Relaxed crystal structures

K2PtSe2 (Immm), relaxed in r2SCAN:
{"group": "Immm", "cell": {"a": 9.711, "b": 7.406, "c": 3.764}, "sites": [["Pt", "2a", 0, 0, 0], ["Se", "4h", 0, 0.2206, 0.5], ["K", "4f", 0.1994, 0.5, 0]]}

BePtSe2 (P42/mmc), relaxed in r2SCAN:
{"group": "P4_2/mmc", "cell": {"a": 3.694, "c": 11.369}, "sites": [["Pt", "2a", 0, 0, 0], ["Se", "4i", 0, 0.5, 0.1415], ["Be", "2f", 0.5, 0.5, 0.25]]}

BaPt3Se4 (P4/m), relaxed in r2SCAN:
{"group": "P4/m", "cell": {"a": 7.015, "c": 3.772}, "sites": [["Pt", "1a", 0, 0, 0], ["Pt", "2f", 0, 0.5, 0.5], ["Se", "4j", 0.3194, 0.1406, 0], ["Ba", "1d", 0.5, 0.5, 0.5]]}

BaPtSe2 (P4/mbm), relaxed in r2SCAN:
{"group": "P4/mbm", "cell": {"a": 7.391, "c": 3.806}, "sites": [["Ba", "2a", 0, 0, 0], ["Pt", "2d", 0, 0.5, 0], ["Se", "4h", 0.1536, 0.6536, 0.5]]}

SrPtSe2 (P4/mbm), relaxed in r2SCAN:
{"group": "P4/mbm", "cell": {"a": 7.131, "c": 3.743}, "sites": [["Sr", "2a", 0, 0, 0], ["Pt", "2d", 0, 0.5, 0], ["Se", "4h", 0.1621, 0.6621, 0.5]]}

Be3Pt2Se5 (I-4m2), relaxed in r2SCAN:
{"group": "I-4m2", "cell": {"a": 3.672, "c": 28.129}, "sites": [["Se", "2a", 0, 0, 0], ["Pt", "4f", 0, 0.5, 0.9436], ["Se", "4e", 0, 0, 0.1145], ["Be", "4f", 0, 0.5, 0.1587], ["Se", "4e", 0, 0, 0.2957], ["Be", "2d", 0, 0.5, 0.75]]}

Be2PtSe3 (P42/mmc), relaxed in r2SCAN:
{"group": "P4_2/mmc", "cell": {"a": 3.684, "c": 16.508}, "sites": [["Pt", "2c", 0, 0.5, 0], ["Se", "4g", 0, 0, 0.0975], ["Be", "4i", 0, 0.5, 0.3276], ["Se", "2f", 0.5, 0.5, 0.25]]}

Be2PtSe3 (P-4m2), relaxed in r2SCAN:
{"group": "P-4m2", "cell": {"a": 3.669, "c": 16.64}, "sites": [["Se", "1a", 0, 0, 0], ["Pt", "2g", 0, 0.5, 0.9047], ["Se", "2e", 0, 0, 0.1936], ["Be", "2g", 0, 0.5, 0.2684], ["Se", "2f", 0.5, 0.5, 0.3456], ["Be", "2g", 0, 0.5, 0.5772], ["Se", "1d", 0, 0, 0.5]]}

Be2PtSe3 (P-3m1), relaxed in r2SCAN:
{"group": "P-3m1", "cell": {"a": 3.666, "c": 19.411}, "sites": [["Pt", "1a", 0, 0, 0], ["Se", "2d", "1/3", "2/3", 0.07], ["Be", "2d", "1/3", "2/3", 0.1876], ["Se", "2d", "1/3", "2/3", 0.7769], ["Be", "2d", "1/3", "2/3", 0.6578], ["Se", "2c", 0, 0, 0.376], ["Pt", "1b", 0, 0, 0.5]]}

Be2PtSe3 (Cc), relaxed in r2SCAN:
{"group": "Cc", "cell": {"a": 6.708, "b": 11.364, "c": 6.154, "beta": 108.08}, "sites": [["Be", "4a", 0.3597, 0.2565, 0.6181], ["Be", "4a", 0.371, 0.4134, 0.116], ["Pt", "4a", 0.3578, 0.0668, 0.1086], ["Se", "4a", 0.0215, 0.3959, 0.0068], ["Se", "4a", 0.9605, 0.0811, 0.9883], ["Se", "4a", 0.5032, 0.2557, 0.9952]]}
